Relaxed surfaces of Pd4PSnPt (Pmma)

Miller indices refer to the conventional cell with roughly a = 7.9 Å, b = 4.0 Å, c = 7.0 Å. A slab's termination, or an adsorbate's site, needn't be the most stable one. Unless it was free, the lattice is the bulk crystal's, which may come from another functional.

A (211) slab (6 P, 24 Pd, 6 Pt and 6 Sn atoms), relaxed in RPBE with the first 26 atoms held:
42
Lattice="8.2003 0 0 4.0509 10.6219 0 0 0 21.4108" pbc="T T F"
Pd 0.799 1.054 5.977
Pd 1.864 3.675 6.025
Pd 2.923 6.417 6.03
Pt 3.86 9.036 6.033
Pd 6.189 0.58 6.442
Sn 7.199 3.233 6.36
Sn 9.247 8.545 6.359
Pd 8.266 5.877 6.467
Pd 6.445 8.066 6.928
Pd 3.409 0.154 6.966
Pt 4.454 2.742 6.967
Pd 5.47 5.424 6.97
P 3.227 4.685 7.639
P 5.254 10.011 7.644
Pd 8.024 1.374 8.534
Pd 9.039 4.036 8.542
Pt 10.057 6.682 8.537
Pd 11.065 9.332 8.528
Sn 5.16 0.902 9.062
Pd 6.175 3.557 9.063
Sn 7.19 6.212 9.064
Pd 8.2 8.868 9.063
Pt 2.293 0.432 9.589
Pd 3.311 3.078 9.585
Pd 4.326 5.74 9.592
Pd 5.336 8.404 9.598
P 1.029 2.398 10.372
P 3.041 7.719 10.351
Pd 6.974 1.72 11.249
Pt 7.988 4.342 11.227
Pd 8.987 7.031 11.205
Pd 9.981 9.666 11.228
Pd 4.16 1.233 11.627
Sn 5.107 3.92 11.702
Pd 6.185 6.525 11.655
Sn 7.111 9.222 11.732
Pt 4.331 8.719 12.129
Pd 1.3 0.758 12.172
Pd 2.341 3.414 12.162
Pd 3.322 6.101 12.189
P 9.366 5.342 12.787
P 11.425 10.617 12.815

A (211) slab (6 P, 24 Pd, 6 Pt and 6 Sn atoms), relaxed in RPBE with the first 20 atoms held:
42
Lattice="8.2003 0 0 4.0509 10.6219 0 0 0 21.4108" pbc="T T F"
P 9.379 5.329 6.123
P 11.44 10.608 6.094
Pd 1.319 0.745 6.726
Pd 2.361 3.4 6.737
Pd 3.343 6.083 6.702
Pt 4.357 8.708 6.761
Sn 5.124 3.906 7.207
Sn 7.131 9.211 7.179
Pd 4.177 1.219 7.288
Pd 6.204 6.511 7.26
Pd 6.993 1.706 7.665
Pt 8.007 4.326 7.687
Pd 9.008 7.018 7.708
Pd 10.005 9.649 7.686
P 1.062 2.38 8.528
P 3.087 7.691 8.528
Pt 2.293 0.432 9.322
Pd 3.311 3.078 9.326
Pd 4.326 5.74 9.318
Pd 5.336 8.404 9.313
Pd 6.203 3.555 9.762
Pd 8.195 8.857 9.808
Sn 5.185 0.895 9.861
Sn 7.211 6.218 9.865
Pd 8.02 1.37 10.33
Pd 9.033 4.024 10.313
Pt 10.052 6.68 10.326
Pd 11.021 9.344 10.254
P 3.272 4.657 11.247
P 5.329 9.997 11.247
Pd 3.456 0.131 11.949
Pt 4.508 2.719 11.92
Pd 5.51 5.396 11.925
Pd 6.484 8.037 11.982
Pd 8.307 5.845 12.438
Pd 6.228 0.55 12.458
Sn 7.228 3.208 12.519
Sn 9.267 8.52 12.523
Pt 3.865 8.995 12.747
Pd 1.89 3.633 12.824
Pd 2.949 6.384 12.826
Pd 0.822 1.022 12.887

A (211) slab with C added as an adsorbate (1 C, 6 P, 24 Pd, 6 Pt and 6 Sn atoms), relaxed in RPBE with the first 20 atoms held:
43
Lattice="8.2003 0 0 4.0509 10.6219 0 0 0 21.4108" pbc="T T F"
P 9.379 5.329 6.123
P 11.44 10.608 6.094
Pd 1.319 0.745 6.726
Pd 2.361 3.4 6.737
Pd 3.343 6.083 6.702
Pt 4.357 8.708 6.761
Sn 5.124 3.906 7.207
Sn 7.131 9.211 7.179
Pd 4.177 1.219 7.288
Pd 6.204 6.511 7.26
Pd 6.993 1.706 7.665
Pt 8.007 4.326 7.687
Pd 9.008 7.018 7.708
Pd 10.005 9.649 7.686
P 1.062 2.38 8.528
P 3.087 7.691 8.528
Pt 2.293 0.432 9.322
Pd 3.311 3.078 9.326
Pd 4.326 5.74 9.318
Pd 5.336 8.404 9.313
Pd 6.199 3.597 9.812
Pd 8.178 8.83 9.837
Sn 5.164 0.891 9.87
Sn 7.169 6.221 9.878
Pd 7.993 1.36 10.329
Pd 9.024 3.995 10.313
Pt 10.044 6.639 10.329
Pd 11.023 9.333 10.29
P 3.157 4.628 11.208
P 5.272 10.047 11.2
Pt 4.472 2.73 11.923
Pd 3.417 0.092 11.957
Pd 5.352 5.457 12.105
Pd 6.402 8.027 12.096
Pd 8.218 5.781 12.392
Pd 6.178 0.506 12.459
Sn 7.192 3.149 12.527
Sn 9.24 8.479 12.525
Pd 1.852 3.589 12.838
Pt 3.872 8.902 12.819
Pd 0.764 0.959 12.909
Pd 2.863 6.327 12.923
C 4.73 7.168 13.012

A (211) slab with CH3 added as an adsorbate (1 C, 3 H, 6 P, 24 Pd, 6 Pt and 6 Sn atoms), relaxed in RPBE with the first 26 atoms held:
46
Lattice="8.2003 0 0 4.0509 10.6219 0 0 0 21.4108" pbc="T T F"
Pd 0.799 1.054 5.977
Pd 1.864 3.675 6.025
Pd 2.923 6.417 6.03
Pt 3.86 9.036 6.033
Pd 6.189 0.58 6.442
Sn 7.199 3.233 6.36
Sn 9.247 8.545 6.359
Pd 8.266 5.877 6.467
Pd 6.445 8.066 6.928
Pd 3.409 0.154 6.966
Pt 4.454 2.742 6.967
Pd 5.47 5.424 6.97
P 3.227 4.685 7.639
P 5.254 10.011 7.644
Pd 8.024 1.374 8.534
Pd 9.039 4.036 8.542
Pt 10.057 6.682 8.537
Pd 11.065 9.332 8.528
Sn 5.16 0.902 9.062
Pd 6.175 3.557 9.063
Sn 7.19 6.212 9.064
Pd 8.2 8.868 9.063
Pt 2.293 0.432 9.589
Pd 3.311 3.078 9.585
Pd 4.326 5.74 9.592
Pd 5.336 8.404 9.598
P 1.036 2.418 10.367
P 3.023 7.705 10.353
Pd 6.969 1.723 11.236
Pd 8.94 7.049 11.228
Pd 9.965 9.677 11.22
Pt 7.931 4.345 11.253
Pd 4.15 1.254 11.63
Sn 5.067 3.943 11.712
Pd 6.146 6.537 11.658
Sn 7.101 9.228 11.727
Pt 4.311 8.725 12.12
Pd 1.293 0.769 12.169
Pd 2.316 3.439 12.173
Pd 3.284 6.114 12.208
P 7.366 0.006 12.802
P 9.313 5.358 12.829
C 8.719 5.557 14.582
H 7.759 6.089 14.599
H 8.599 4.563 15.034
H 9.469 6.126 15.148

A (211) slab with CH3 added as an adsorbate (1 C, 3 H, 6 P, 24 Pd, 6 Pt and 6 Sn atoms), relaxed in RPBE with the first 20 atoms held:
46
Lattice="8.2003 0 0 4.0509 10.6219 0 0 0 21.4108" pbc="T T F"
P 9.379 5.329 6.123
P 11.44 10.608 6.094
Pd 1.319 0.745 6.726
Pd 2.361 3.4 6.737
Pd 3.343 6.083 6.702
Pt 4.357 8.708 6.761
Sn 5.124 3.906 7.207
Sn 7.131 9.211 7.179
Pd 4.177 1.219 7.288
Pd 6.204 6.511 7.26
Pd 6.993 1.706 7.665
Pt 8.007 4.326 7.687
Pd 9.008 7.018 7.708
Pd 10.005 9.649 7.686
P 1.062 2.38 8.528
P 3.087 7.691 8.528
Pt 2.293 0.432 9.322
Pd 3.311 3.078 9.326
Pd 4.326 5.74 9.318
Pd 5.336 8.404 9.313
Pd 6.2 3.566 9.759
Pd 8.207 8.882 9.82
Sn 5.182 0.907 9.857
Sn 7.213 6.235 9.859
Pd 8.02 1.42 10.327
Pd 9.045 4.061 10.305
Pt 10.063 6.725 10.33
Pd 11.097 9.375 10.303
P 3.268 4.66 11.247
P 5.214 9.997 11.234
Pd 3.402 0.156 11.926
Pt 4.487 2.735 11.927
Pd 5.526 5.399 11.91
Pd 6.442 8.072 11.962
Pd 6.194 0.566 12.436
Pd 8.306 5.88 12.423
Sn 7.208 3.227 12.529
Sn 9.261 8.545 12.494
Pd 1.865 3.64 12.819
Pd 2.961 6.369 12.815
Pd 0.789 1.039 12.884
Pt 3.821 9.006 12.937
C 4.17 8.633 14.971
H 5.239 8.772 15.175
H 3.883 7.613 15.268
H 3.58 9.357 15.55
